Relaxed structures from a DFT study of these cases:
- rutile TiO2 with 2 Y for Ti and 1 W for Ti in 8 formula units; lowest arrangement found, stress-free
- anatase TiO2 with 2 Y for Ti and 1 W for Ti in 8 formula units; lowest arrangement found, stress-free
- α-PbO2-type TiO2 with 2 Y for Ti and 1 W for Ti in 8 formula units; lowest arrangement found, stress-free

They can include metastable forms, forms that only their symmetry keeps from distorting, and reference structures, such as a clean host or a free molecule. Many lattices were held, and may come from another functional. Learned potentials proposed many of the starting structures, and made any amorphous part.

A crystal, started in the rutile structure (Ti5WY2O16), loosely relaxed in PBEsol with the lattice free:
{"group": "Cm", "cell": {"a": 14.314, "b": 6.421, "c": 7.058, "beta": 119.17}, "sites": [["O", "2a", 0.1034, 0, 0.9029], ["O", "2a", 0.1213, 0.5, 0.8112], ["O", "2a", 0.1293, 0, 0.2861], ["O", "2a", 0.1307, 0.5, 0.4695], ["O", "2a", 0.3754, 0, 0.5621], ["O", "2a", 0.3767, 0, 0.1906], ["O", "2a", 0.3769, 0.5, 0.6926], ["O", "2a", 0.3811, 0.5, 0.0695], ["O", "4b", 0.2655, 0.2062, 0.7822], ["O", "4b", 0.2663, 0.2954, 0.2524], ["O", "4b", 0.4858, 0.2934, 0.4773], ["O", "4b", 0.4862, 0.2068, 0.9967], ["Ti", "2a", 0.2378, 0.5, 0.7544], ["Ti", "2a", 0.2635, 0, 0.2912], ["Ti", "2a", 0.3707, 0, 0.9339], ["Ti", "2a", 0.3764, 0.5, 0.3204], ["Ti", "2a", 0.4994, 0, 0.5262], ["W", "2a", 0.4924, 0.5, 0.9557], ["Y", "2a", 0.1251, 0, 0.5961], ["Y", "2a", 0.1296, 0.5, 0.1513]]}

A crystal, started in the rutile structure (Ti5WY2O16), relaxed in PBEsol with the lattice free:
{"group": "Imm2", "cell": {"a": 6.464, "b": 12.604, "c": 6.977}, "sites": [["O", "4c", 0.1915, 0, 0.024], ["O", "4c", 0.2243, 0.5, 0.9739], ["O", "4d", 0, 0.1104, 0.7099], ["O", "4d", 0, 0.1374, 0.3197], ["O", "4d", 0, 0.3791, 0.6622], ["O", "4d", 0, 0.3854, 0.3009], ["O", "8e", 0.204, 0.2268, 0.0013], ["Ti", "2b", 0, 0.5, 0.5094], ["Ti", "4d", 0, 0.1197, 0.0539], ["Ti", "4d", 0, 0.2745, 0.4593], ["W", "2a", 0, 0, 0.5529], ["Y", "4d", 0, 0.3649, 0.9749]]}

A crystal, started in the rutile structure (Ti5WY2O16), relaxed in r2SCAN+rVV10 with the lattice free:
{"group": "Imm2", "cell": {"a": 6.461, "b": 12.648, "c": 6.971}, "sites": [["O", "4c", 0.1914, 0, 0.0238], ["O", "4c", 0.2258, 0.5, 0.9737], ["O", "4d", 0, 0.1105, 0.7096], ["O", "4d", 0, 0.1378, 0.319], ["O", "4d", 0, 0.3796, 0.6623], ["O", "4d", 0, 0.3853, 0.3011], ["O", "8e", 0.2043, 0.2268, 0.0014], ["Ti", "2b", 0, 0.5, 0.5088], ["Ti", "4d", 0, 0.1197, 0.0536], ["Ti", "4d", 0, 0.2746, 0.4601], ["W", "2a", 0, 0, 0.5542], ["Y", "4d", 0, 0.365, 0.9751]]}

A crystal, started in the rutile structure (Ti5WY2O16), relaxed in LDA with the lattice free:
{"group": "Imm2", "cell": {"a": 6.426, "b": 12.489, "c": 6.879}, "sites": [["O", "4c", 0.1921, 0, 0.0221], ["O", "4c", 0.2235, 0.5, 0.9742], ["O", "4d", 0, 0.1111, 0.7122], ["O", "4d", 0, 0.1353, 0.3208], ["O", "4d", 0, 0.3787, 0.6623], ["O", "4d", 0, 0.3851, 0.3009], ["O", "8e", 0.2044, 0.2267, 0.0017], ["Ti", "2b", 0, 0.5, 0.5077], ["Ti", "4d", 0, 0.1194, 0.0506], ["Ti", "4d", 0, 0.273, 0.4606], ["W", "2a", 0, 0, 0.5518], ["Y", "4d", 0, 0.3649, 0.9757]]}

A crystal, started in the columbite structure (Ti5WY2O16), loosely relaxed in PBEsol with the lattice free:
{"group": "C2", "cell": {"a": 9.378, "b": 11.126, "c": 5.079, "beta": 93.95}, "sites": [["O", "4c", 0.109, 0.9432, 0.3288], ["O", "4c", 0.1131, 0.5624, 0.8352], ["O", "4c", 0.1218, 0.0544, 0.8622], ["O", "4c", 0.1239, 0.8153, 0.8606], ["O", "4c", 0.1265, 0.4517, 0.3604], ["O", "4c", 0.128, 0.6905, 0.3478], ["O", "4c", 0.1407, 0.2846, 0.7374], ["O", "4c", 0.1481, 0.2217, 0.2379], ["Ti", "2b", 0, 0.5858, 0.5], ["Ti", "4c", 0.2309, 0.6629, 0.0303], ["Ti", "4c", 0.2483, 0.8368, 0.5264], ["W", "2a", 0, 0.9255, 0], ["Y", "2a", 0, 0.3842, 0], ["Y", "2b", 0, 0.1277, 0.5]]}

A crystal, started in the columbite structure (16 O, 5 Ti, 1 W and 2 Y atoms), relaxed in PBEsol with the lattice free:
24
Lattice="0.161 -0.0025 5.0658 4.7124 5.5646 0.1461 -4.6862 5.543 -0.1515" pbc="T T T"
O 1.373 8.663 0.116
O -1.016 4.903 0.37
O -1.16 2.081 0.479
O 3.583 4.982 0.647
Ti 2.254 3.833 1.205
Y 0.124 6.89 1.237
Ti -0.112 0.829 1.347
Ti -2.162 3.762 1.347
O -3.443 4.985 1.828
O 1.303 2.095 2.118
O 1.139 4.91 2.125
O -1.258 8.707 2.423
O 1.45 7.996 2.649
O -1.089 3.49 2.997
O -1.099 6.146 3.02
O 3.767 6.208 3.096
W -2.371 7.357 3.55
Ti 0.105 4.621 3.836
Y 0.19 9.743 3.768
Ti 2.568 7.377 4.048
O 1.346 6.105 4.525
O -3.441 6.225 4.465
O 1.389 3.415 4.57
O -1.168 7.948 4.924

A crystal, started in the columbite structure (16 O, 5 Ti, 1 W and 2 Y atoms), loosely relaxed in r2SCAN+rVV10 with the lattice free:
24
Lattice="0.1576 -0.0029 5.0764 4.7117 5.5693 0.1428 -4.688 5.5497 -0.1492" pbc="T T T"
O 1.379 8.676 0.111
O -1.02 4.911 0.367
O -1.154 2.085 0.482
O 3.577 4.987 0.647
Ti 2.25 3.836 1.21
Y 0.121 6.895 1.238
Ti -0.113 0.831 1.349
Ti -2.162 3.769 1.347
O -3.439 4.993 1.837
O 1.297 2.097 2.127
O 1.139 4.914 2.131
O -1.268 8.714 2.429
O 1.454 8 2.651
O -1.087 3.492 3.006
O -1.111 6.153 3.025
O 3.761 6.213 3.095
W -2.378 7.358 3.561
Ti 0.105 4.624 3.845
Y 0.183 9.757 3.776
Ti 2.568 7.383 4.049
O 1.346 6.11 4.533
O -3.442 6.233 4.48
O 1.38 3.417 4.579
O -1.181 7.953 4.93

A crystal, started in the columbite structure (16 O, 5 Ti, 1 W and 2 Y atoms), loosely relaxed in LDA with the lattice free:
24
Lattice="0.1633 -0.0013 5.0248 4.6731 5.4989 0.1496 -4.651 5.4807 -0.1522" pbc="T T T"
O 1.355 8.559 0.13
O -1.009 4.863 0.375
O -1.146 2.074 0.474
O 3.546 4.929 0.643
Ti 2.225 3.784 1.188
Y 0.122 6.818 1.229
Ti -0.1 0.809 1.334
Ti -2.134 3.711 1.342
O -3.415 4.942 1.812
O 1.285 2.083 2.089
O 1.125 4.86 2.112
O -1.246 8.597 2.39
O 1.435 7.911 2.641
O -1.077 3.434 2.978
O -1.089 6.061 2.997
O 3.737 6.125 3.08
W -2.358 7.272 3.514
Y 0.186 9.628 3.741
Ti 0.11 4.589 3.809
Ti 2.569 7.302 4.023
O -3.424 6.141 4.432
O 1.373 3.367 4.536
O 1.338 6.027 4.488
O -1.156 7.863 4.875
